Relaxed structures from a DFT study of interstitial H at the metastable form of the coincidence interface of Al-terminated θ-CuAl2(001) with Ta-terminated WC-type TaN(0001)

They can include metastable forms and reference structures, such as a clean host or a free molecule. Learned potentials proposed many of the starting structures, and made any amorphous part.

A periodic cell (Al62Cu31HN45Ta60), relaxed in r2SCAN with the first 48 atoms held:
199
Lattice="6.0007 6.0007 0 -12.0015 6.0007 0 -0.606 -0.1212 23.9864" pbc="T T T"
Cu -1.66 2.664 0.039
Cu 0.031 4.351 0.043
Al -8.391 5.079 0.221
Al -3.814 6.517 0.208
Al -0.982 6.486 0.233
Al 1.763 6.913 0.218
Al -7.09 9.76 0.18
Al -3.794 3.675 0.252
Al -6.525 7.131 0.318
Al -4.448 9.22 0.32
Al 0.665 2.027 0.424
Al 2.387 4.179 0.419
Al 4.504 6.298 0.414
Al -0.2 8.895 1.339
N -9.244 5.205 20.308
N -4.458 6.418 20.344
N -7.236 7.208 20.335
N -5.248 9.198 20.336
N -0.849 2.811 20.407
N -3.647 3.6 20.357
N -6.449 4.395 20.377
N 1.171 4.793 20.398
N -1.64 5.608 20.356
N -12.043 5.995 20.354
N 3.167 6.791 20.399
N 0.359 7.603 20.383
N -10.034 8.004 20.353
N -2.434 8.411 20.378
N -8.046 10.007 20.364
Ta -4.007 1.992 21.831
Ta -2.058 4.021 21.84
Ta -4.83 4.807 21.794
Ta -7.667 5.622 21.779
Ta -0.032 5.969 21.827
Ta -10.415 6.375 21.762
Ta -2.847 6.792 21.793
Ta -8.406 8.381 21.798
Ta -3.663 9.628 21.781
Ta -6.42 10.367 21.802
Ta -1.217 1.165 21.878
Ta 0.796 3.179 21.876
Ta 2.786 5.175 21.927
Ta -5.641 7.603 21.858
Ta -0.816 8.777 21.917
Cu -6.507 4.689 23.848
Cu -2.725 8.471 23.845
Cu -11.469 5.581 23.948
Cu -9.609 7.434 23.943
Cu -8.264 8.471 1.949
Cu -5.798 10.915 1.931
Cu -2.839 2.02 1.958
Cu -5.309 5.347 2.041
Cu 0.63 5.546 1.97
Cu -2.619 8.057 2.059
Al -1.327 3.995 2.459
Al -9.699 6.348 2.539
Al -0.574 1.2 3.008
Al 1.449 3.243 3.022
Al -7.727 4.403 3.203
Al -6.511 7.264 3.246
Al -4.561 9.196 3.234
Al -3.242 5.985 3.319
Al -7.678 10.342 3.322
Al -4.559 3.234 3.352
Al 2.488 6.189 3.378
Al -0.52 7.308 3.394
Cu -2.519 2.291 4.323
Cu 0.391 5.223 4.321
Cu -8.621 8.143 4.295
Cu -5.519 11.261 4.284
Cu -5.57 5.262 4.381
Cu -2.568 8.262 4.44
Al -0.478 3.197 5.435
Al 4.421 6.222 5.531
Al -10.648 7.26 5.457
Al -4.606 7.302 5.508
Al -6.608 9.179 5.477
Al -6.552 3.23 5.575
Al 2.414 4.219 5.552
Al -3.453 4.32 5.617
Al -7.656 6.14 5.588
Al 1.388 7.323 5.633
Al -3.534 10.296 5.584
Al -1.649 6.256 5.685
Cu -2.465 2.249 6.714
Cu 0.413 5.231 6.732
Cu -5.503 5.273 6.732
Cu -8.692 8.171 6.735
Cu -5.606 11.285 6.727
Cu -2.626 8.333 6.949
Al -5.013 8.974 7.601
Al -7.728 10.258 7.808
Al -4.533 3.238 7.89
Al -1.635 4.324 7.939
Al -0.513 7.415 7.867
Al -7.302 4.213 8.028
Al -9.515 6.1 7.998
Al -3.512 6.336 8.032
Al -6.733 7.058 8.027
Al 2.386 6.261 8.052
Al 1.517 3.471 8.175
Al -0.721 0.953 8.304
H 0.396 2.231 8.319
Cu -2.599 2.314 9.051
Cu -5.34 5.202 9.13
Cu 0.164 5.508 9.116
Cu -3.34 9.7 9.094
Cu -5.6 10.863 9.108
Cu -8.545 8.272 9.172
Al -7.821 10.117 10.72
Al -0.912 2.815 10.824
Al -3.74 3.612 10.776
Al -6.678 4.338 10.848
Al -1.639 5.546 10.803
Al -4.382 6.47 10.848
Al -7.13 7.065 10.771
Al 0.382 7.483 10.754
Al -10.232 7.906 10.846
Al -5.156 9.165 10.833
Al 1.371 4.608 10.869
Al -9.416 5.329 10.861
Al 3.223 6.754 10.854
Al -2.398 8.316 10.868
Cu -0.148 0.224 10.975
Ta -4.041 1.975 13.092
Ta 0.761 3.19 13.123
Ta -2.04 3.987 13.095
Ta -4.839 4.782 13.111
Ta 2.785 5.187 13.104
Ta -7.642 5.598 13.088
Ta -0.023 5.972 13.13
Ta -2.822 6.775 13.119
Ta -5.627 7.593 13.085
Ta -8.427 8.404 13.083
Ta -0.822 8.775 13.101
Ta -3.616 9.592 13.143
Ta -6.412 10.397 13.112
Ta -1.237 1.199 13.169
Ta -10.432 6.399 13.152
N -0.847 2.807 14.597
N -3.65 3.595 14.572
N -6.444 4.395 14.568
N 1.171 4.793 14.589
N -9.239 5.201 14.585
N -1.635 5.596 14.582
N -12.046 6.003 14.591
N -4.441 6.399 14.572
N 3.154 6.795 14.592
N -7.242 7.209 14.557
N 0.359 7.587 14.58
N -10.035 8.013 14.58
N -2.429 8.389 14.578
N -5.234 9.203 14.574
N -8.033 10 14.569
Ta -1.24 1.198 16.036
Ta -4.039 1.993 16.021
Ta 0.764 3.199 16.031
Ta -2.039 3.995 16.023
Ta -4.837 4.793 16.011
Ta 2.765 5.196 16.029
Ta -7.634 5.597 16.006
Ta -0.034 5.992 16.026
Ta -10.437 6.4 16.019
Ta -2.835 6.793 16.018
Ta -5.635 7.597 16.005
Ta -8.434 8.4 16.007
Ta -0.834 8.793 16.018
Ta -3.632 9.595 16.013
Ta -6.436 10.398 16.014
N -0.841 2.802 17.488
N -3.641 3.596 17.474
N -6.439 4.395 17.466
N 1.163 4.799 17.488
N -9.237 5.2 17.456
N -1.638 5.598 17.476
N -12.045 6.003 17.471
N -4.441 6.399 17.463
N 3.159 6.799 17.489
N -7.238 7.201 17.455
N 0.361 7.599 17.48
N -10.041 8.007 17.468
N -2.433 8.398 17.469
N -5.24 9.199 17.459
N -8.042 10.004 17.469
Ta -1.239 1.2 18.948
Ta -4.038 1.995 18.937
Ta 0.761 3.199 18.946
Ta -2.038 3.997 18.933
Ta -4.839 4.796 18.918
Ta 2.763 5.198 18.949
Ta -7.635 5.596 18.903
Ta -0.034 5.998 18.937
Ta -10.44 6.401 18.904
Ta -2.836 6.799 18.919
Ta -5.638 7.598 18.911
Ta -8.437 8.401 18.912
Ta -0.836 8.797 18.941
Ta -3.634 9.597 18.905
Ta -6.44 10.399 18.915

A periodic cell (Al62Cu31HN45Ta60), relaxed in r2SCAN with the first 48 atoms held:
199
Lattice="6.0007 6.0007 0 -12.0015 6.0007 0 -0.606 -0.1212 23.9864" pbc="T T T"
Cu -1.66 2.664 0.039
Cu 0.031 4.351 0.043
Al -8.391 5.079 0.221
Al -3.814 6.517 0.208
Al -0.982 6.486 0.233
Al 1.763 6.913 0.218
Al -7.09 9.76 0.18
Al -3.794 3.675 0.252
Al -6.525 7.131 0.318
Al -4.448 9.22 0.32
Al 0.665 2.027 0.424
Al 2.387 4.179 0.419
Al 4.504 6.298 0.414
Al -0.2 8.895 1.339
N -9.244 5.205 20.308
N -4.458 6.418 20.344
N -7.236 7.208 20.335
N -5.248 9.198 20.336
N -0.849 2.811 20.407
N -3.647 3.6 20.357
N -6.449 4.395 20.377
N 1.171 4.793 20.398
N -1.64 5.608 20.356
N -12.043 5.995 20.354
N 3.167 6.791 20.399
N 0.359 7.603 20.383
N -10.034 8.004 20.353
N -2.434 8.411 20.378
N -8.046 10.007 20.364
Ta -4.007 1.992 21.831
Ta -2.058 4.021 21.84
Ta -4.83 4.807 21.794
Ta -7.667 5.622 21.779
Ta -0.032 5.969 21.827
Ta -10.415 6.375 21.762
Ta -2.847 6.792 21.793
Ta -8.406 8.381 21.798
Ta -3.663 9.628 21.781
Ta -6.42 10.367 21.802
Ta -1.217 1.165 21.878
Ta 0.796 3.179 21.876
Ta 2.786 5.175 21.927
Ta -5.641 7.603 21.858
Ta -0.816 8.777 21.917
Cu -6.507 4.689 23.848
Cu -2.725 8.471 23.845
Cu -11.469 5.581 23.948
Cu -9.609 7.434 23.943
Cu -5.791 10.9 1.936
Cu -2.838 2.001 1.963
Cu -5.298 5.338 2.045
Cu 0.634 5.533 1.985
Cu -8.257 8.465 1.958
Cu -2.605 8.041 2.065
Al -1.316 3.972 2.452
Al -9.694 6.341 2.542
Al -0.568 1.18 3.009
Al 1.46 3.234 3.03
Al -7.72 4.388 3.219
Al -4.55 9.185 3.246
Al -3.232 5.97 3.334
Al -6.51 7.248 3.26
Al -7.672 10.333 3.337
Al -4.548 3.223 3.359
Al 2.486 6.176 3.403
Al -0.51 7.294 3.408
Cu -2.492 2.283 4.323
Cu 0.388 5.183 4.349
Cu -8.63 8.131 4.31
Cu -5.503 11.26 4.294
Cu -5.564 5.246 4.389
Cu -2.56 8.245 4.453
Al -0.461 3.156 5.533
Al 4.425 6.195 5.541
Al -10.635 7.237 5.537
Al -4.593 7.277 5.517
Al -6.59 9.154 5.478
Al -6.55 3.215 5.589
Al 2.425 4.222 5.597
Al -3.443 4.301 5.632
Al -7.652 6.125 5.605
Al 1.369 7.296 5.646
Al -3.519 10.274 5.615
Al -1.644 6.236 5.703
Cu -2.502 2.208 6.696
Cu -5.495 5.249 6.742
Cu -8.65 8.167 6.744
Cu -5.601 11.232 6.725
Cu 0.404 5.219 6.771
Cu -2.626 8.307 6.975
Al -5.033 8.921 7.621
Al -7.738 10.273 7.801
Al -4.534 3.193 7.9
Al -0.527 7.372 7.911
Al -7.292 4.19 8.047
Al -1.585 4.213 7.989
Al -9.558 6.157 8.045
Al -3.467 6.266 8.024
Al -0.483 1.156 8.149
Al 1.335 3.259 8.126
Al 2.355 6.201 8.069
Al -6.755 7.027 8.059
Cu -2.585 2.209 9.018
Cu -5.31 5.173 9.129
Cu -3.364 9.736 9.057
Cu -5.636 10.864 9.092
Cu 0.15 5.457 9.182
Cu -8.572 8.324 9.186
Al -0.892 2.765 10.71
Al -3.713 3.585 10.748
Al 0.371 7.487 10.75
Al -7.759 10.131 10.715
Al 1.534 4.517 10.789
Al -1.725 5.617 10.752
Al -4.405 6.482 10.844
Al -7.15 7.086 10.778
Al -10.289 7.829 10.792
Al -5.141 9.177 10.832
Al -6.646 4.353 10.858
Al -9.379 5.299 10.877
Al 3.203 6.755 10.865
Al -2.408 8.36 10.856
Cu -0.165 0.177 10.988
H -0.413 4.381 12.174
Ta -4.046 1.982 13.086
Ta 0.785 3.175 13.101
Ta -2.06 3.987 13.075
Ta -4.84 4.789 13.107
Ta 2.792 5.191 13.103
Ta -7.64 5.601 13.089
Ta -0.022 6.004 13.129
Ta -10.429 6.394 13.143
Ta -2.832 6.789 13.118
Ta -5.632 7.599 13.084
Ta -8.431 8.408 13.071
Ta -0.827 8.783 13.102
Ta -3.62 9.594 13.148
Ta -6.411 10.396 13.12
Ta -1.237 1.202 13.15
N -0.845 2.813 14.582
N -3.647 3.601 14.561
N -6.445 4.4 14.568
N 1.17 4.796 14.576
N -9.24 5.205 14.586
N -1.638 5.603 14.573
N -12.046 6.007 14.587
N -4.444 6.405 14.571
N 3.156 6.801 14.585
N -7.245 7.214 14.556
N 0.357 7.593 14.577
N -10.036 8.015 14.567
N -2.431 8.394 14.581
N -5.236 9.205 14.578
N -8.035 10.001 14.567
Ta -1.24 1.202 16.028
Ta -4.038 1.996 16.017
Ta 0.763 3.202 16.022
Ta -2.039 3.998 16.015
Ta -4.837 4.796 16.008
Ta 2.764 5.199 16.024
Ta -7.635 5.6 16.005
Ta -0.034 5.996 16.022
Ta -10.438 6.403 16.016
Ta -2.836 6.795 16.017
Ta -5.637 7.599 16.005
Ta -8.436 8.402 16.003
Ta -0.834 8.796 16.018
Ta -3.634 9.598 16.015
Ta -6.437 10.401 16.015
N -0.841 2.804 17.481
N -3.64 3.598 17.469
N -6.439 4.397 17.465
N 1.162 4.801 17.483
N -9.238 5.203 17.456
N -1.637 5.599 17.472
N -12.046 6.006 17.469
N -4.441 6.401 17.462
N 3.159 6.802 17.484
N -7.239 7.204 17.454
N 0.362 7.601 17.477
N -10.042 8.01 17.464
N -2.434 8.4 17.469
N -5.241 9.201 17.46
N -8.044 10.006 17.467
Ta -1.239 1.202 18.945
Ta -4.038 1.996 18.935
Ta 0.761 3.201 18.943
Ta -2.038 3.998 18.93
Ta -4.839 4.797 18.917
Ta 2.763 5.2 18.947
Ta -7.635 5.597 18.903
Ta -0.034 5.999 18.935
Ta -10.441 6.403 18.903
Ta -2.836 6.8 18.918
Ta -5.638 7.599 18.911
Ta -8.438 8.402 18.911
Ta -0.835 8.798 18.94
Ta -3.635 9.598 18.906
Ta -6.44 10.401 18.915

A periodic cell (Al62Cu31HN45Ta60), relaxed in r2SCAN with the first 48 atoms held:
199
Lattice="6.0007 6.0007 0 -12.0015 6.0007 0 -0.606 -0.1212 23.9864" pbc="T T T"
Cu -1.66 2.664 0.039
Cu 0.031 4.351 0.043
Al -8.391 5.079 0.221
Al -3.814 6.517 0.208
Al -0.982 6.486 0.233
Al 1.763 6.913 0.218
Al -7.09 9.76 0.18
Al -3.794 3.675 0.252
Al -6.525 7.131 0.318
Al -4.448 9.22 0.32
Al 0.665 2.027 0.424
Al 2.387 4.179 0.419
Al 4.504 6.298 0.414
Al -0.2 8.895 1.339
N -9.244 5.205 20.308
N -4.458 6.418 20.344
N -7.236 7.208 20.335
N -5.248 9.198 20.336
N -0.849 2.811 20.407
N -3.647 3.6 20.357
N -6.449 4.395 20.377
N 1.171 4.793 20.398
N -1.64 5.608 20.356
N -12.043 5.995 20.354
N 3.167 6.791 20.399
N 0.359 7.603 20.383
N -10.034 8.004 20.353
N -2.434 8.411 20.378
N -8.046 10.007 20.364
Ta -4.007 1.992 21.831
Ta -2.058 4.021 21.84
Ta -4.83 4.807 21.794
Ta -7.667 5.622 21.779
Ta -0.032 5.969 21.827
Ta -10.415 6.375 21.762
Ta -2.847 6.792 21.793
Ta -8.406 8.381 21.798
Ta -3.663 9.628 21.781
Ta -6.42 10.367 21.802
Ta -1.217 1.165 21.878
Ta 0.796 3.179 21.876
Ta 2.786 5.175 21.927
Ta -5.641 7.603 21.858
Ta -0.816 8.777 21.917
Cu -6.507 4.689 23.848
Cu -2.725 8.471 23.845
Cu -11.469 5.581 23.948
Cu -9.609 7.434 23.943
Cu -5.773 10.878 1.932
Cu -2.819 1.99 1.96
Cu -5.275 5.311 2.049
Cu 0.656 5.52 1.977
Cu -8.227 8.443 1.957
Cu -2.588 8.014 2.062
Al -1.292 3.958 2.456
Al -9.671 6.32 2.543
Al -0.538 1.157 3.003
Al 1.493 3.21 3.023
Al -7.697 4.375 3.226
Al -4.524 9.161 3.243
Al -3.215 5.953 3.339
Al -6.474 7.222 3.262
Al -7.637 10.303 3.344
Al -4.526 3.199 3.356
Al 2.521 6.15 3.383
Al -0.491 7.268 3.394
Cu -2.459 2.256 4.313
Cu 0.426 5.162 4.33
Cu -8.591 8.102 4.31
Cu -5.465 11.236 4.285
Cu -5.524 5.223 4.401
Cu -2.533 8.224 4.452
Al -0.413 3.131 5.506
Al 4.465 6.161 5.528
Al -10.589 7.207 5.53
Al -4.553 7.248 5.545
Al -6.54 9.126 5.481
Al -6.509 3.184 5.572
Al 2.471 4.195 5.581
Al -3.397 4.272 5.628
Al -7.597 6.098 5.623
Al 1.418 7.278 5.631
Al -3.48 10.248 5.613
Al -1.609 6.212 5.694
Cu -2.439 2.176 6.681
Cu 0.454 5.197 6.736
Cu -8.589 8.143 6.733
Cu -5.56 11.197 6.714
Cu -5.44 5.206 6.763
Cu -2.588 8.275 6.981
Al -4.979 8.912 7.649
Al -7.695 10.262 7.805
Al -4.422 3.152 7.915
Al -0.454 7.385 7.854
Al -7.263 4.17 8.004
Al -1.547 4.202 7.957
Al -9.495 6.116 8.016
Al -0.352 1.173 8.064
Al 1.421 3.3 8.143
Al -3.448 6.239 8.051
Al 2.398 6.202 8.074
Al -6.668 6.981 8.099
Cu -2.417 2.156 9.003
Cu 0.171 5.467 9.111
Cu -3.297 9.726 9.105
Cu -5.578 10.879 9.093
Cu -5.254 5.048 9.177
Cu -8.521 8.281 9.152
Al -3.594 3.571 10.685
Al 0.384 7.436 10.708
Al -7.821 10.125 10.712
Al -0.853 2.828 10.775
Al -6.828 4.385 10.799
Al -1.636 5.554 10.807
Al -4.405 6.463 10.837
Al -7.175 7.114 10.808
Al -10.24 7.912 10.807
Al -5.157 9.156 10.812
Al 1.385 4.624 10.874
Al -9.469 5.34 10.871
Al 3.215 6.759 10.863
Al -2.402 8.277 10.854
Cu -0.154 0.215 10.969
H -5.233 3.188 12.157
Ta -4.037 1.972 13.08
Ta 0.757 3.198 13.111
Ta -2.042 3.992 13.081
Ta -4.847 4.816 13.108
Ta 2.784 5.192 13.106
Ta -7.659 5.615 13.093
Ta -0.031 5.978 13.129
Ta -10.44 6.415 13.145
Ta -2.833 6.779 13.122
Ta -5.638 7.604 13.085
Ta -8.441 8.419 13.087
Ta -0.861 8.784 13.104
Ta -3.627 9.6 13.137
Ta -6.415 10.404 13.107
Ta -1.238 1.21 13.155
N -0.852 2.816 14.591
N -3.657 3.601 14.562
N -6.455 4.405 14.565
N 1.164 4.8 14.585
N -9.249 5.211 14.584
N -1.643 5.601 14.579
N -12.052 6.011 14.587
N -4.451 6.404 14.568
N 3.147 6.807 14.58
N -7.25 7.22 14.559
N 0.352 7.596 14.575
N -10.042 8.022 14.581
N -2.439 8.396 14.576
N -5.241 9.211 14.573
N -8.037 10.008 14.57
Ta -1.245 1.205 16.029
Ta -4.044 1.999 16.017
Ta 0.758 3.206 16.028
Ta -2.044 4 16.018
Ta -4.843 4.798 16.008
Ta 2.759 5.203 16.026
Ta -7.641 5.604 16.006
Ta -0.039 5.998 16.023
Ta -10.443 6.407 16.018
Ta -2.84 6.797 16.016
Ta -5.642 7.603 16.005
Ta -8.44 8.407 16.008
Ta -0.84 8.799 16.017
Ta -3.639 9.601 16.011
Ta -6.441 10.405 16.013
N -0.845 2.806 17.485
N -3.645 3.6 17.47
N -6.443 4.399 17.463
N 1.159 4.804 17.486
N -9.242 5.204 17.455
N -1.642 5.602 17.474
N -12.049 6.008 17.47
N -4.445 6.403 17.461
N 3.156 6.804 17.485
N -7.242 7.206 17.455
N 0.358 7.603 17.477
N -10.045 8.012 17.468
N -2.438 8.402 17.467
N -5.244 9.203 17.458
N -8.046 10.009 17.468
Ta -1.241 1.202 18.946
Ta -4.041 1.997 18.935
Ta 0.759 3.202 18.945
Ta -2.04 3.999 18.931
Ta -4.841 4.798 18.917
Ta 2.761 5.201 18.947
Ta -7.637 5.598 18.903
Ta -0.036 6.001 18.936
Ta -10.442 6.404 18.904
Ta -2.838 6.801 18.918
Ta -5.639 7.601 18.91
Ta -8.44 8.403 18.912
Ta -0.838 8.799 18.94
Ta -3.637 9.599 18.905
Ta -6.442 10.402 18.914

A periodic cell (Al62Cu31HN45Ta60), relaxed in r2SCAN with the first 48 atoms held:
199
Lattice="6.0007 6.0007 0 -12.0015 6.0007 0 -0.606 -0.1212 23.9864" pbc="T T T"
Cu -1.66 2.664 0.039
Cu 0.031 4.351 0.043
Al -8.391 5.079 0.221
Al -3.814 6.517 0.208
Al -0.982 6.486 0.233
Al 1.763 6.913 0.218
Al -7.09 9.76 0.18
Al -3.794 3.675 0.252
Al -6.525 7.131 0.318
Al -4.448 9.22 0.32
Al 0.665 2.027 0.424
Al 2.387 4.179 0.419
Al 4.504 6.298 0.414
Al -0.2 8.895 1.339
N -9.244 5.205 20.308
N -4.458 6.418 20.344
N -7.236 7.208 20.335
N -5.248 9.198 20.336
N -0.849 2.811 20.407
N -3.647 3.6 20.357
N -6.449 4.395 20.377
N 1.171 4.793 20.398
N -1.64 5.608 20.356
N -12.043 5.995 20.354
N 3.167 6.791 20.399
N 0.359 7.603 20.383
N -10.034 8.004 20.353
N -2.434 8.411 20.378
N -8.046 10.007 20.364
Ta -4.007 1.992 21.831
Ta -2.058 4.021 21.84
Ta -4.83 4.807 21.794
Ta -7.667 5.622 21.779
Ta -0.032 5.969 21.827
Ta -10.415 6.375 21.762
Ta -2.847 6.792 21.793
Ta -8.406 8.381 21.798
Ta -3.663 9.628 21.781
Ta -6.42 10.367 21.802
Ta -1.217 1.165 21.878
Ta 0.796 3.179 21.876
Ta 2.786 5.175 21.927
Ta -5.641 7.603 21.858
Ta -0.816 8.777 21.917
Cu -6.507 4.689 23.848
Cu -2.725 8.471 23.845
Cu -11.469 5.581 23.948
Cu -9.609 7.434 23.943
Cu -5.785 10.898 1.935
Cu -2.828 2.006 1.964
Cu -5.285 5.332 2.042
Cu 0.649 5.53 1.981
Cu -8.248 8.465 1.956
Cu -2.601 8.036 2.062
Al -1.301 3.973 2.453
Al -9.686 6.342 2.538
Al -0.557 1.181 3.006
Al 1.474 3.233 3.028
Al -7.71 4.393 3.211
Al -4.537 9.189 3.245
Al -3.218 5.968 3.333
Al -6.494 7.251 3.253
Al -7.659 10.332 3.34
Al -4.538 3.219 3.36
Al 2.504 6.18 3.398
Al -0.501 7.288 3.399
Cu -2.472 2.288 4.327
Cu 0.411 5.189 4.342
Cu -8.612 8.136 4.31
Cu -5.487 11.265 4.292
Cu -5.545 5.25 4.382
Cu -2.546 8.251 4.446
Al -0.433 3.167 5.529
Al 4.448 6.205 5.544
Al -10.613 7.241 5.536
Al -4.574 7.284 5.519
Al -6.569 9.16 5.479
Al -6.53 3.218 5.572
Al 2.453 4.226 5.588
Al -3.415 4.31 5.627
Al -7.634 6.13 5.59
Al 1.405 7.316 5.641
Al -3.501 10.282 5.608
Al -1.619 6.247 5.699
Cu -2.466 2.223 6.705
Cu -5.471 5.251 6.731
Cu -8.628 8.174 6.744
Cu -5.58 11.245 6.727
Cu 0.445 5.235 6.751
Cu -2.602 8.311 6.968
Al -4.994 8.952 7.619
Al -7.715 10.282 7.795
Al -4.467 3.246 7.931
Al -0.463 7.433 7.863
Al -7.279 4.211 8.016
Al -1.551 4.253 7.971
Al -9.528 6.163 8.046
Al -3.459 6.271 8.022
Al -6.713 7.053 8.006
Al -0.409 1.201 8.146
Al 2.404 6.237 8.07
Al 1.407 3.319 8.163
Cu -2.501 2.244 9.028
Cu -5.337 5.215 9.132
Cu 0.18 5.529 9.128
Cu -3.323 9.742 9.066
Cu -5.613 10.885 9.101
Cu -8.501 8.307 9.197
Al -7.087 6.969 10.712
Al -7.843 10.224 10.663
Al -0.878 2.817 10.787
Al -3.699 3.582 10.754
Al -6.644 4.302 10.848
Al -1.627 5.546 10.802
Al -4.343 6.45 10.843
Al 0.375 7.491 10.765
Al -10.267 7.889 10.788
Al -5.094 9.163 10.784
Al 1.379 4.61 10.869
Al -9.389 5.326 10.872
Al 3.18 6.793 10.869
Al -2.396 8.327 10.856
Cu -0.169 0.22 10.976
H -6.822 8.796 12.184
Ta -4.049 1.983 13.095
Ta 0.754 3.192 13.109
Ta -2.043 3.987 13.088
Ta -4.836 4.777 13.104
Ta 2.775 5.197 13.108
Ta -7.639 5.592 13.083
Ta -0.029 5.977 13.133
Ta -10.436 6.403 13.137
Ta -2.818 6.778 13.118
Ta -5.613 7.575 13.078
Ta -8.47 8.403 13.082
Ta -0.828 8.776 13.105
Ta -3.616 9.593 13.139
Ta -6.415 10.421 13.111
Ta -1.245 1.206 13.158
N -7.246 7.212 14.549
N -0.852 2.811 14.594
N -3.651 3.597 14.573
N -6.446 4.397 14.566
N 1.165 4.795 14.586
N -9.243 5.205 14.579
N -1.638 5.598 14.581
N -12.051 6.006 14.584
N -4.445 6.402 14.562
N 3.149 6.801 14.592
N 0.354 7.59 14.584
N -10.04 8.016 14.573
N -2.433 8.391 14.579
N -5.239 9.204 14.567
N -8.041 10.003 14.567
Ta -1.243 1.2 16.032
Ta -4.042 1.995 16.023
Ta 0.76 3.201 16.027
Ta -2.042 3.997 16.021
Ta -4.84 4.795 16.009
Ta 2.761 5.198 16.028
Ta -7.637 5.599 16.002
Ta -0.037 5.994 16.026
Ta -10.44 6.401 16.014
Ta -2.837 6.795 16.017
Ta -5.638 7.598 16.002
Ta -8.437 8.401 16.004
Ta -0.837 8.795 16.02
Ta -3.636 9.597 16.01
Ta -6.439 10.4 16.011
N -0.843 2.803 17.486
N -3.643 3.598 17.473
N -6.441 4.397 17.464
N 1.16 4.8 17.487
N -9.24 5.202 17.453
N -1.64 5.599 17.475
N -12.047 6.004 17.468
N -4.443 6.401 17.461
N 3.158 6.801 17.488
N -7.24 7.203 17.452
N 0.359 7.6 17.481
N -10.043 8.008 17.464
N -2.436 8.4 17.468
N -5.243 9.2 17.456
N -8.044 10.004 17.466
Ta -1.24 1.2 18.947
Ta -4.04 1.995 18.937
Ta 0.76 3.2 18.945
Ta -2.039 3.998 18.932
Ta -4.84 4.797 18.917
Ta 2.762 5.199 18.948
Ta -7.636 5.597 18.902
Ta -0.035 5.999 18.937
Ta -10.441 6.402 18.902
Ta -2.837 6.8 18.918
Ta -5.639 7.599 18.909
Ta -8.439 8.401 18.911
Ta -0.837 8.798 18.941
Ta -3.636 9.598 18.904
Ta -6.441 10.4 18.913
